Relaxed structures: P4/nmm BaHfN2(001) on F-43m ZnSe(100)

2 cells of BaHfN2(001) on 2 of ZnSe(100), with [1-10] along [001]; the film is strained by −3.2% and −3.2% in the plane and +4.2% along its normal. The learned potential PET-MAD placed the film on the substrate, for up to three pairs of terminations. DFT then relaxed up to 6 Å on each side of the interface, with the rest of the substrate held and the rest of the film rigid, and the same atoms of each slab alone.

The interface (12 Ba, 12 Hf, 24 N, 14 Se and 14 Zn atoms), relaxed in r2SCAN+rVV10:
76
Lattice="3.9914 3.9914 0 -3.9914 3.9914 0 0 0 57.6" pbc="T T F"
Zn 1.99 2.002 6.938
Se -0.246 1.996 7.061
Se 0.238 5.988 7.057
Zn -0.005 3.993 8.524
Zn 3.988 3.991 8.524
Se -2 4.002 9.953
Se 1.991 3.98 9.952
Zn -1.996 1.996 11.364
Zn 1.996 1.996 11.364
Se 0 1.996 12.776
Se 0 5.987 12.776
Zn 0 0 14.187
Zn 0 3.991 14.187
Se -1.996 3.991 15.598
Se 1.996 3.991 15.598
Zn -1.996 1.996 17.009
Zn 1.996 1.996 17.009
Se 0 1.996 18.42
Se 0 5.987 18.42
Zn -3.99 3.991 19.825
Zn 0.001 3.992 19.829
Se -1.997 3.993 21.232
Se 1.999 3.993 21.232
Zn -1.994 1.998 22.634
Zn 1.997 1.998 22.634
Se 0.002 1.898 24.078
Se 0.002 6.092 24.078
Zn 0.002 3.995 25.205
Ba -1.993 2 26.846
Ba 1.998 2.001 26.846
N 0.002 3.996 27.16
N -0.001 0.006 27.359
Hf 0.001 3.997 29.22
Hf 0.001 0.005 29.29
N 0.001 2.026 30.025
N -1.969 3.997 30.02
N 1.971 3.997 30.021
N 0.001 5.968 30.025
Hf -1.994 2.001 30.79
Hf 1.997 2.001 30.79
N -1.995 2.002 32.782
N 1.997 2.002 32.782
Ba 0.002 0.005 33.079
Ba 0.002 3.997 33.079
Ba -1.994 2.001 35.657
Ba 1.998 2.001 35.657
N 0.002 0.005 35.955
N 0.002 3.997 35.955
Hf 0.002 0.005 37.952
Hf 0.002 3.997 37.952
N 0.002 2.001 38.724
N -1.994 3.996 38.722
N 1.998 3.996 38.722
N 0.002 5.992 38.724
Hf -1.994 2 39.495
Hf 1.997 2 39.495
N -1.995 2.002 41.492
N 1.997 2.002 41.492
Ba 0.002 0.005 41.789
Ba 0.002 3.997 41.789
Ba -1.994 2.001 44.367
Ba 1.998 2.001 44.367
N 0.002 0.005 44.665
N 0.002 3.997 44.665
Hf 0.003 0.004 46.662
Hf 0.003 3.995 46.662
N 0.003 1.998 47.425
N -1.992 3.994 47.425
N 1.999 3.994 47.425
N 0.003 5.99 47.425
Hf -1.995 1.997 48.211
Hf 1.996 1.997 48.211
N 1.99 1.992 50.197
N 1.99 5.984 50.197
Ba -3.987 3.992 50.674
Ba 0.004 3.992 50.674

The strained slab of P4/nmm BaHfN2(001) alone (12 Ba, 12 Hf and 24 N atoms), relaxed in r2SCAN+rVV10:
48
Lattice="3.9914 3.9914 0 -3.9914 3.9914 0 0 0 38.4" pbc="T T F"
Ba -1.994 2.006 7.361
Ba 1.997 2.006 7.361
N 0.002 0.013 7.741
N 0.002 4.003 7.741
Hf 0.002 0.012 9.727
Hf 0.002 4.003 9.727
N 0.002 2.008 10.5
N -1.994 4.003 10.5
N 1.997 4.003 10.5
N 0.002 5.999 10.5
Hf -1.994 2.008 11.267
Hf 1.997 2.008 11.267
N -1.994 2.008 13.26
N 1.997 2.008 13.26
Ba 0.002 0.012 13.557
Ba 0.002 4.003 13.557
Ba -1.993 2.007 16.135
Ba 1.998 2.007 16.135
N 0.002 0.011 16.433
N 0.002 4.003 16.433
Hf 0.002 0.011 18.43
Hf 0.002 4.003 18.43
N 0.002 2.007 19.202
N -1.993 4.002 19.2
N 1.998 4.002 19.2
N 0.002 5.998 19.202
Hf -1.994 2.007 19.973
Hf 1.998 2.007 19.973
N -1.994 2.008 21.97
N 1.997 2.008 21.97
Ba 0.002 0.012 22.267
Ba 0.002 4.003 22.267
Ba -1.993 2.007 24.845
Ba 1.998 2.007 24.845
N 0.002 0.011 25.143
N 0.002 4.003 25.143
Hf 0.004 0.01 27.14
Hf 0.003 4.002 27.14
N 0.004 2.005 27.903
N -1.992 4 27.903
N 2 4 27.903
N 0.003 5.996 27.903
Hf -1.995 2.004 28.689
Hf 1.997 2.004 28.689
N 1.991 1.999 30.675
N 1.991 5.99 30.675
Ba 0.005 0.006 31.152
Ba 0.005 3.998 31.152

The interface (12 Ba, 12 Hf, 24 N, 14 Se and 14 Zn atoms), relaxed in r2SCAN+rVV10:
76
Lattice="3.9914 3.9914 0 -3.9914 3.9914 0 0 0 60.48" pbc="T T F"
Se -0.01 1.993 6.704
Zn -0.003 0.492 8.43
Zn 0 3.499 8.427
Se -1.997 3.993 9.747
Se 1.991 3.994 9.75
Zn -1.974 5.989 11.177
Zn 1.976 5.99 11.179
Se 0 1.996 12.584
Se 0 5.987 12.584
Zn 0 0 13.995
Zn 0 3.991 13.995
Se -1.996 3.991 15.406
Se 1.996 3.991 15.406
Zn -1.996 1.996 16.817
Zn 1.996 1.996 16.817
Se 0 1.996 18.229
Se 0 5.987 18.229
Zn 0 0 19.64
Zn 0 3.991 19.64
Se 1.997 3.991 21.042
Se -1.995 3.991 21.081
Zn 2 2.026 22.466
Zn 2 5.956 22.466
Se 0.005 1.999 23.915
Se 0.004 5.982 23.915
Zn -3.592 3.991 25.236
Zn -0.413 3.99 25.256
Se -2.014 3.99 26.944
Ba -1.683 2.005 29.784
Ba -1.683 5.97 29.785
N -3.707 3.988 30.319
N 0.307 3.988 30.309
Hf -3.691 3.988 32.295
Hf 0.307 3.988 32.29
N 0.303 1.994 33.084
N -1.691 3.988 33.076
N 2.298 3.988 33.091
N 0.303 5.983 33.084
Hf -1.692 1.994 33.831
Hf -1.692 5.983 33.831
N -1.693 1.993 35.833
N -1.693 5.984 35.833
Ba -3.687 3.988 36.13
Ba 0.304 3.988 36.13
Ba -1.692 1.993 38.708
Ba -1.692 5.984 38.708
N -3.687 3.988 39.005
N 0.304 3.988 39.005
Hf -3.687 3.988 41.003
Hf 0.304 3.988 41.003
N 0.304 1.992 41.775
N -1.692 3.987 41.772
N 2.3 3.987 41.772
N 0.304 5.983 41.775
Hf -1.692 1.992 42.546
Hf -1.692 5.983 42.546
N -1.693 1.993 44.543
N -1.693 5.984 44.543
Ba -3.687 3.988 44.839
Ba 0.304 3.988 44.839
Ba -1.692 1.993 47.418
Ba -1.692 5.984 47.418
N -3.687 3.988 47.715
N 0.304 3.988 47.715
Hf -3.686 3.987 49.713
Hf 0.305 3.987 49.713
N 0.305 1.99 50.476
N -1.69 3.985 50.476
N 2.301 3.985 50.476
N 0.305 5.981 50.476
Hf -1.693 1.989 51.262
Hf -1.693 5.98 51.262
N -1.699 1.984 53.248
N -1.699 5.975 53.248
Ba -3.685 3.983 53.724
Ba 0.306 3.983 53.724
